Relaxed structures from a DFT study of these cases:
- the H-H pair (interstitial H) in Al (Fm-3m); 108-site supercell
- interstitial H in Al (Fm-3m); 108-site supercell

They can include metastable forms, forms that only their symmetry keeps from distorting, and reference structures, such as a clean host or a free molecule. Many lattices were held, and may come from another functional. Learned potentials proposed many of the starting structures, and made any amorphous part.

A supercell with interstitial H and interstitial H (108 Al and 2 H atoms), relaxed in r2SCAN:
110
Lattice="0 0 11.9621 11.9621 0 0 0 11.9621 0" pbc="T T T"
Al 6.027 1.994 0.046
Al 3.985 4.001 0.014
Al 7.981 3.992 0.003
Al 11.943 3.989 0.02
Al 1.989 6.001 0.02
Al 5.98 5.983 -0.001
Al 9.96 5.987 0.004
Al 11.952 7.975 0.01
Al 1.989 9.948 0.02
Al 5.98 9.966 -0.001
Al 9.96 9.962 0.004
Al 3.985 11.948 0.014
Al 7.981 11.957 0.003
Al 11.943 11.96 0.02
Al 1.994 0.001 1.994
Al 9.964 0 1.998
Al 0.002 1.994 1.994
Al 3.987 1.994 1.993
Al 7.985 1.994 2.004
Al 1.994 3.986 1.994
Al 5.984 3.992 2
Al 9.964 3.988 1.998
Al 3.987 5.984 1.997
Al 7.978 5.983 1.997
Al 11.958 5.987 2.002
Al 1.992 7.975 2.003
Al 5.98 7.975 1.994
Al 9.965 7.975 1.998
Al 3.987 9.965 1.997
Al 7.978 9.966 1.997
Al 11.958 9.962 2.002
Al 5.984 11.957 2
Al 3.987 0.001 3.987
Al 7.98 0 3.983
Al 1.994 1.994 3.988
Al 5.979 1.994 3.987
Al 9.958 1.994 3.977
Al 3.987 3.986 3.987
Al 7.98 3.988 3.983
Al 11.959 3.992 3.981
Al 1.994 5.984 3.984
Al 5.985 5.987 3.979
Al 9.966 5.983 3.985
Al 0.001 7.975 3.987
Al 3.989 7.975 3.978
Al 7.979 7.975 3.984
Al 1.994 9.965 3.984
Al 5.985 9.962 3.979
Al 9.966 9.966 3.985
Al 11.959 11.957 3.981
Al 11.916 1.994 5.935
Al 3.983 1.994 5.983
Al 7.976 1.994 5.983
Al 1.996 4.001 5.967
Al 6.001 3.989 5.962
Al 9.962 3.992 5.978
Al 0.001 5.983 5.982
Al 3.992 6.001 5.961
Al 7.983 5.987 5.977
Al 1.994 7.975 5.985
Al 5.991 7.975 5.971
Al 9.969 7.975 5.982
Al 3.992 9.948 5.961
Al 0.001 9.966 5.982
Al 7.983 9.962 5.977
Al 1.996 11.948 5.967
Al 6.001 11.96 5.962
Al 9.962 11.957 5.978
Al 1.86 1.994 7.841
Al 4.055 4.046 7.907
Al 4.055 11.903 7.907
Al 7.975 0.001 7.975
Al 5.979 1.994 7.979
Al 9.969 1.994 7.975
Al 7.975 3.986 7.975
Al 11.948 4.001 7.977
Al 2 5.973 7.981
Al 6.001 6.001 7.97
Al 9.966 5.984 7.975
Al 0.004 7.975 7.975
Al 3.986 7.975 7.976
Al 7.984 7.975 7.973
Al 6.001 9.948 7.97
Al 2 9.977 7.981
Al 9.966 9.965 7.975
Al 11.948 11.948 7.977
H 2.991 0.998 8.972
H 2.991 2.989 8.972
Al 9.968 0.001 9.968
Al 0.002 1.994 9.964
Al 7.974 1.994 9.968
Al 1.926 4.046 10.036
Al 5.995 4.001 9.966
Al 9.968 3.986 9.968
Al 3.981 5.973 9.962
Al 7.978 5.984 9.968
Al 11.942 6.001 9.973
Al 1.995 7.975 9.968
Al 5.977 7.975 9.968
Al 9.959 7.975 9.97
Al 11.942 9.948 9.973
Al 3.981 9.977 9.962
Al 7.978 9.965 9.968
Al 1.926 11.903 10.036
Al 5.995 11.948 9.966
Al 4.121 1.994 10.102
Al 1.998 1.994 11.96
Al 9.968 1.994 11.96
Al 3.987 7.975 11.958
Al 7.975 7.975 11.961

A supercell with interstitial H and interstitial H (108 Al and 2 H atoms), relaxed in r2SCAN:
110
Lattice="0 0 11.9621 11.9621 0 0 0 11.9621 0" pbc="T T T"
Al 7.997 0.006 0.022
Al 6.011 2.023 0.046
Al 9.978 1.998 0.003
Al 3.994 4.009 0.022
Al 7.989 4.002 0.01
Al 1.989 5.971 0.003
Al 5.986 5.991 0.003
Al 3.981 7.953 0.022
Al 11.948 7.96 0.01
Al 1.964 9.939 0.046
Al 9.959 9.964 0.003
Al 11.94 11.956 0.022
Al 1.996 -0.001 1.994
Al 5.979 0.001 1.994
Al 9.968 0 2.003
Al 0.001 1.992 1.993
Al 3.988 1.992 1.994
Al 7.986 2 2.006
Al 1.995 3.986 1.993
Al 5.987 3.999 2.006
Al 9.972 3.989 1.996
Al 3.987 5.981 2.003
Al 7.976 5.984 1.996
Al 11.96 5.978 1.996
Al 1.987 7.963 2.006
Al 5.979 7.976 1.993
Al 9.965 7.973 1.996
Al 3.986 9.97 1.994
Al 7.973 9.97 1.993
Al 11.95 9.962 2.006
Al 3.987 0 3.99
Al 7.98 -0.001 3.981
Al 11.956 0.001 3.981
Al 1.99 1.998 3.978
Al 5.981 1.994 3.985
Al 9.966 1.994 3.984
Al 3.987 3.993 3.981
Al 7.975 3.987 3.988
Al 11.956 3.993 3.979
Al 1.993 5.984 3.984
Al 5.982 5.978 3.984
Al 9.968 5.981 3.982
Al 0 7.975 3.988
Al 3.988 7.969 3.981
Al 7.981 7.969 3.979
Al 1.993 9.968 3.985
Al 5.985 9.965 3.978
Al 9.971 9.968 3.984
Al 1.967 0.008 5.955
Al 9.968 0 5.984
Al 3.98 2.02 5.955
Al 7.972 1.991 5.986
Al 11.938 2.002 5.958
Al 1.986 4.012 5.958
Al 5.978 3.985 5.986
Al 9.963 3.993 5.979
Al 3.987 5.981 5.984
Al 7.98 5.975 5.979
Al 11.957 5.987 5.979
Al 1.996 7.978 5.986
Al 5.989 7.95 5.958
Al 9.974 7.969 5.979
Al 3.995 9.942 5.955
Al 0.003 9.971 5.986
Al 7.999 9.96 5.958
Al 6.007 11.954 5.955
Al 3.987 0 7.788
Al 1.924 2.063 7.903
Al 6.051 9.899 7.903
Al 0.006 0.002 7.981
Al 5.973 1.985 7.983
Al 9.971 1.992 7.976
Al 3.986 3.982 7.981
Al 7.974 3.987 7.976
Al 11.942 4.008 7.97
Al 1.996 5.979 7.976
Al 5.979 5.983 7.976
Al 9.968 5.981 7.974
Al 0.001 7.976 7.976
Al 3.989 7.98 7.981
Al 7.995 7.955 7.97
Al 2.002 9.977 7.983
Al 9.966 9.97 7.976
Al 7.969 11.96 7.981
H 3.003 0.985 8.973
H 4.972 10.977 8.973
Al 9.968 0 9.968
Al 6.049 0.08 10.042
Al 0.009 1.986 9.963
Al 7.999 2.018 9.974
Al 4.067 2.062 10.042
Al 2.002 3.978 9.963
Al 6.005 4.012 9.974
Al 9.976 3.991 9.969
Al 3.987 5.981 9.968
Al 7.978 5.988 9.969
Al 11.959 5.974 9.969
Al 1.97 7.95 9.974
Al 5.973 7.984 9.963
Al 9.961 7.971 9.969
Al 3.907 9.9 10.042
Al 11.938 9.944 9.974
Al 7.966 9.976 9.963
Al 1.925 11.882 10.042
Al 3.987 0 11.958
Al 2.002 1.985 11.956
Al 0.004 3.984 11.958
Al 9.968 5.981 11.959
Al 7.971 7.978 11.958
Al 5.973 9.977 11.956

A supercell with interstitial H and interstitial H (108 Al and 2 H atoms), relaxed in r2SCAN:
110
Lattice="0 0 11.9621 11.9621 0 0 0 11.9621 0" pbc="T T T"
Al 1.968 6.005 0.004
Al 11.95 7.972 0.006
Al 1.989 9.944 0.026
Al 9.965 9.956 0.006
Al 7.999 11.936 0.004
Al 11.938 11.958 0.026
Al 6.066 1.909 0.085
Al 3.903 4.072 0.085
Al 1.998 0.004 1.991
Al -0.001 1.994 1.994
Al 3.99 1.997 1.989
Al 8 1.988 2.019
Al 1.968 3.992 2.018
Al 5.977 3.983 1.989
Al 9.965 3.985 1.991
Al 3.982 6.006 2.019
Al 7.972 5.978 1.991
Al 11.953 5.986 1.999
Al 1.987 7.978 2.006
Al 5.979 7.971 1.991
Al 9.966 7.972 1.996
Al 3.987 9.968 1.994
Al 7.98 9.959 1.999
Al 11.957 9.963 2.003
Al 5.985 11.936 2.018
Al 9.971 11.956 2.006
Al 0.003 0.002 3.991
Al 3.988 0.002 3.989
Al 1.995 1.994 3.989
Al 5.979 1.993 3.986
Al 9.968 1.994 3.987
Al 3.987 3.986 3.986
Al 7.972 3.985 3.984
Al 11.95 3.994 3.984
Al 1.987 5.993 3.99
Al 5.979 5.978 3.984
Al 9.966 5.983 3.984
Al 3.987 7.975 3.987
Al 7.977 7.972 3.984
Al 11.96 7.978 3.99
Al 1.996 9.971 3.991
Al 5.987 9.956 3.984
Al 9.971 9.966 3.99
Al 7.987 11.956 3.99
Al 1.998 0.004 5.985
Al 9.972 0.002 5.984
Al 3.985 1.991 5.986
Al 7.975 1.994 5.981
Al 11.937 2 5.956
Al 1.989 4.014 5.957
Al 5.977 3.983 5.983
Al 9.965 3.994 5.969
Al 3.987 5.982 5.981
Al 7.98 5.986 5.972
Al 11.957 5.99 5.976
Al 1.996 7.978 5.984
Al 5.987 7.972 5.969
Al 9.971 7.978 5.979
Al 3.993 9.944 5.956
Al 0.003 9.971 5.984
Al 7.984 9.963 5.976
Al 6.007 11.958 5.957
Al 1.909 2.078 7.89
Al 7.999 3.992 7.949
Al 5.985 6.005 7.949
Al 4.072 11.878 7.89
Al 0.004 0.004 7.979
Al 7.972 0.004 7.979
Al 5.976 1.994 7.98
Al 9.97 1.994 7.976
Al 3.987 3.982 7.98
Al 11.938 4.014 7.97
Al 1.998 5.979 7.979
Al 9.971 5.993 7.968
Al 0.003 7.978 7.977
Al 3.988 7.976 7.976
Al 7.987 7.978 7.968
Al 6.007 9.944 7.97
Al 1.998 9.973 7.979
Al 9.972 9.971 7.977
H 2.945 0.951 8.926
Al 6.066 4.072 9.884
Al 5.976 0.005 9.968
Al 9.97 0.002 9.969
Al 0.005 1.991 9.966
Al 3.987 1.994 9.968
Al 7.97 1.997 9.971
Al 1.999 3.982 9.968
Al 9.967 3.986 9.968
Al -0.001 5.982 9.968
Al 3.99 5.976 9.971
Al 8 6.006 9.963
Al 1.995 7.976 9.969
Al 5.979 7.973 9.968
Al 9.968 7.975 9.968
Al 11.937 9.944 9.974
Al 3.985 9.973 9.966
Al 7.975 9.968 9.968
Al 1.909 11.878 10.053
H 5.03 3.036 11.011
Al 3.987 0.005 11.957
Al 1.999 1.994 11.957
Al 9.967 1.993 11.96
Al 0.002 3.983 11.958
Al 7.97 3.983 11.958
Al 5.977 5.977 11.958
Al 9.965 5.978 11.96
Al 3.987 7.973 11.96
Al 7.972 7.971 11.96
Al 5.977 9.971 11.958

A supercell with interstitial H and interstitial H (108 Al and 2 H atoms), relaxed in r2SCAN:
110
Lattice="0 0 11.9621 11.9621 0 0 0 11.9621 0" pbc="T T T"
Al 3.988 0.026 0.017
Al 7.982 0.005 0.003
Al 6.007 2.006 0.026
Al -0.001 3.976 0.001
Al 3.992 4.01 0.021
Al 7.983 3.992 0.003
Al 1.989 5.958 0.021
Al 5.982 5.993 0.001
Al 9.96 5.977 0.003
Al 11.936 7.963 0.026
Al 1.993 9.942 0.017
Al 5.998 9.977 0.017
Al 9.961 9.964 0.003
Al 11.945 11.954 0.017
Al 1.995 -0.001 1.993
Al 5.984 0.005 2.001
Al 0.003 1.993 1.993
Al 3.988 1.998 1.998
Al 7.982 1.997 2.001
Al 1.994 3.981 1.998
Al 5.984 3.992 2.002
Al 9.966 3.984 1.996
Al 3.987 5.987 1.998
Al 7.977 5.985 1.996
Al 11.959 5.977 2.002
Al 1.993 7.971 1.998
Al 5.978 7.975 1.993
Al 9.961 7.972 2.001
Al 3.986 9.969 1.993
Al 7.979 9.97 1.998
Al 11.959 9.964 2.001
Al 9.964 11.96 1.998
Al 3.986 -0.001 3.988
Al 11.959 0.005 3.98
Al 1.993 1.998 3.983
Al 5.978 1.993 3.988
Al 9.961 1.997 3.98
Al 3.987 3.981 3.983
Al 7.977 3.984 3.985
Al 11.959 3.992 3.979
Al 1.994 5.987 3.983
Al 5.984 5.977 3.979
Al 9.966 5.985 3.985
Al 0.003 7.975 3.988
Al 3.988 7.971 3.983
Al 7.982 7.972 3.98
Al 1.995 9.969 3.988
Al 5.984 9.964 3.98
Al 9.964 9.97 3.983
Al 7.979 11.96 3.983
Al 1.993 0.026 5.964
Al 9.961 0.005 5.978
Al 3.983 1.989 5.987
Al 7.974 1.993 5.984
Al 11.936 2.006 5.955
Al 1.989 4.01 5.96
Al 5.982 3.976 5.98
Al 9.96 3.992 5.978
Al -0.001 5.993 5.98
Al 3.992 5.958 5.96
Al 7.983 5.977 5.978
Al 1.998 7.979 5.987
Al 6.007 7.963 5.955
Al 9.969 7.975 5.984
Al 3.988 9.942 5.964
Al 7.982 9.964 5.978
Al 11.945 9.977 5.964
Al 5.998 11.954 5.964
Al 1.923 2.065 7.904
Al 4.058 7.903 7.904
Al 1.93 10.043 7.911
Al 4.051 11.887 7.911
Al 7.974 -0.001 7.976
Al 11.945 0.026 7.974
Al 5.975 1.989 7.979
Al 9.964 1.998 7.974
Al 3.983 3.984 7.979
Al 7.979 3.981 7.975
Al 11.941 4.01 7.97
Al 1.998 5.985 7.979
Al 6.002 5.958 7.97
Al 9.964 5.987 7.975
Al 0.006 7.979 7.979
Al 7.979 7.971 7.974
Al 5.998 9.942 7.974
Al 9.969 9.969 7.976
H 2.991 1.002 8.972
H 2.991 8.967 8.972
Al 5.998 0.026 9.969
Al 9.969 -0.001 9.967
Al 0.006 1.989 9.964
Al 7.979 1.998 9.969
Al 4.058 2.065 10.039
Al 1.998 3.984 9.964
Al 6.002 4.01 9.973
Al 9.964 3.981 9.969
Al 3.983 5.985 9.964
Al 7.979 5.987 9.969
Al 11.941 5.958 9.973
Al 1.923 7.903 10.039
Al 5.975 7.979 9.964
Al 9.964 7.971 9.969
Al 11.945 9.942 9.969
Al 4.051 10.043 10.032
Al 7.974 9.969 9.967
Al 1.93 11.887 10.032
Al 1.998 1.989 11.956
Al 9.969 1.993 11.959
Al 3.983 7.979 11.956
Al 7.974 7.975 11.959

A supercell with interstitial H and interstitial H (108 Al and 2 H atoms), relaxed in r2SCAN:
110
Lattice="0 0 11.9621 11.9621 0 0 0 11.9621 0" pbc="T T T"
Al 5.994 1.999 0.013
Al 3.98 3.98 0.037
Al 7.982 3.988 0.002
Al 11.942 3.993 0.022
Al 1.999 5.994 0.013
Al 9.963 5.985 0.004
Al 3.988 7.982 0.002
Al 7.973 7.973 0
Al 11.958 7.981 0.006
Al 5.985 9.963 0.004
Al 9.968 9.968 0.002
Al 3.993 11.942 0.022
Al 7.981 11.958 0.006
Al 1.992 0 1.993
Al 9.967 0 1.994
Al 0 1.992 1.993
Al 3.987 1.992 2.002
Al 7.978 1.991 1.997
Al 1.992 3.987 2.002
Al 5.983 3.988 2.001
Al 9.965 3.989 2.001
Al 3.988 5.983 2.001
Al 7.973 5.981 1.992
Al 11.958 5.987 2
Al 1.991 7.978 1.997
Al 5.981 7.973 1.992
Al 9.965 7.978 1.997
Al 0 9.967 1.994
Al 3.989 9.965 2.001
Al 7.978 9.965 1.997
Al 5.987 11.958 2
Al 7.975 0 3.986
Al 1.996 1.996 3.989
Al 5.979 1.997 3.99
Al 9.961 1.99 3.98
Al 3.989 3.989 3.99
Al 7.982 3.989 3.984
Al 11.96 3.987 3.989
Al 1.997 5.979 3.99
Al 5.985 5.985 3.981
Al 9.968 5.983 3.987
Al 0 7.975 3.986
Al 3.989 7.982 3.984
Al 7.978 7.978 3.984
Al 1.99 9.961 3.98
Al 5.983 9.968 3.987
Al 9.965 9.965 3.984
Al 3.987 11.96 3.989
Al 11.954 11.954 3.976
Al 5.978 0.002 5.983
Al 3.982 1.997 5.984
Al 7.974 1.992 5.981
Al 11.934 1.982 5.953
Al 1.997 3.982 5.984
Al 6.003 3.993 5.961
Al 9.97 3.987 5.979
Al 0.002 5.978 5.983
Al 3.993 6.003 5.961
Al 7.981 5.987 5.977
Al 1.992 7.974 5.981
Al 5.987 7.981 5.977
Al 9.967 7.975 5.981
Al 3.987 9.97 5.979
Al 7.975 9.967 5.981
Al 11.954 9.957 5.973
Al 1.982 11.934 5.953
Al 9.957 11.954 5.973
Al 1.913 1.913 7.894
Al 4.053 4.053 7.892
Al 3.982 0.003 7.978
Al 7.974 0 7.973
Al 5.973 2.004 7.985
Al 9.971 1.996 7.977
Al 0.003 3.982 7.978
Al 7.983 3.987 7.973
Al 2.004 5.973 7.985
Al 5.994 5.994 7.981
Al 9.971 5.979 7.978
Al 0 7.974 7.973
Al 3.987 7.983 7.973
Al 7.978 7.978 7.972
Al 1.996 9.971 7.977
Al 5.979 9.971 7.978
Al 9.961 9.961 7.971
Al 11.934 11.934 7.963
H 2.954 2.954 8.935
Al 1.997 0.003 9.963
Al 4.053 1.911 10.034
Al 0.003 1.997 9.963
Al 7.983 1.992 9.968
Al 6.018 3.98 9.961
Al 9.971 3.989 9.97
Al 1.911 4.053 10.034
H 4.067 4.067 10.048
Al 3.98 6.018 9.961
Al 7.982 5.983 9.969
Al 11.942 6.003 9.974
Al 1.992 7.983 9.968
Al 5.983 7.982 9.969
Al 9.965 7.982 9.97
Al 3.989 9.971 9.97
Al 7.982 9.965 9.97
Al 11.96 9.97 9.968
Al 6.003 11.942 9.974
Al 9.97 11.96 9.968
Al 5.969 5.969 11.95
Al 0.002 0.002 11.959
Al 2.004 2.004 11.954
Al 9.971 1.997 11.96
Al 1.997 9.971 11.96
